Relaxed point defects in HgCd5Se4Te2 (C2)

Each is one defect in a periodic cell, named by the atoms that it adds and removes. Nearby atoms may have rearranged, and its site needn't be the most stable one. Unless it was free, the lattice is the bulk crystal's, which may come from another functional.

One Cd vacancy (Cd29Hg6Se24Te12), relaxed in r2SCAN+rVV10:
71
Lattice="-4.187 9.3611 -8.3725 -4.187 -9.3611 -8.3725 -22.3483 0 -16.736" pbc="T T T"
Cd -27.833 -6.175 -27.806
Cd -27.606 0.316 -27.685
Cd -27.837 6.247 -27.717
Se -25.911 -1.582 -27.117
Se -25.825 4.606 -27.138
Cd -23.74 -0.225 -26.393
Se -21.581 -1.586 -25.732
Hg -26.543 2.945 -25.141
Se -24.407 1.501 -24.466
Se -24.441 -4.705 -24.432
Cd -22.313 -3.229 -23.785
Cd -22.372 3.091 -23.769
Se -20.291 1.627 -23.043
Te -23.083 -7.819 -21.737
Te -23.108 4.82 -21.66
Te -23.023 -1.583 -21.624
Cd -20.948 -6.125 -20.925
Cd -20.948 0.172 -20.925
Cd -20.948 6.465 -20.925
Te -18.874 -1.583 -20.225
Te -18.788 4.82 -20.189
Te -18.813 -7.819 -20.112
Cd -16.701 0.003 -19.421
Se -14.649 -1.553 -18.78
Se -21.605 1.627 -18.806
Se -14.656 4.545 -18.742
Cd -19.584 -3.229 -18.064
Cd -12.496 -0.201 -18.063
Cd -19.525 3.091 -18.08
Se -17.455 -4.705 -17.417
Se -17.49 1.501 -17.383
Se -10.377 -1.583 -17.326
Hg -15.369 -9.175 -16.822
Hg -15.317 -3.253 -16.827
Hg -15.354 2.945 -16.708
Se -20.315 -1.586 -16.117
Se -13.15 1.528 -16.125
Se -13.186 -4.605 -15.994
Cd -18.157 -0.225 -15.456
Cd -11.031 3.088 -15.458
Cd -11.054 -3.14 -15.271
Se -15.986 -1.582 -14.732
Se -16.072 4.606 -14.711
Se -9.173 1.496 -14.585
Cd -14.29 0.316 -14.164
Cd -7.216 -3.062 -14.091
Cd -7.204 3.111 -14.096
Cd -14.059 6.247 -14.132
Cd -14.064 -6.175 -14.043
Te -11.9 -7.821 -13.306
Te -11.877 4.692 -13.303
Te -11.115 -1.408 -12.981
Cd -9.774 -6.146 -12.557
Cd -9.774 6.395 -12.557
Te -8.433 -1.408 -12.132
Te -7.648 -7.821 -11.807
Te -7.671 4.692 -11.81
Cd -12.332 -3.062 -11.022
Cd -12.344 3.111 -11.017
Se -10.375 1.496 -10.528
Cd -8.494 -3.14 -9.842
Cd -8.517 3.088 -9.655
Se -6.362 -4.605 -9.119
Se -6.398 1.528 -8.988
Hg -4.18 -9.175 -8.291
Hg -4.231 -3.253 -8.286
Se -9.171 -1.583 -7.787
Cd -7.052 -0.201 -7.05
Se -4.892 4.545 -6.371
Se -4.899 -1.553 -6.333
Cd -2.847 0.003 -5.693
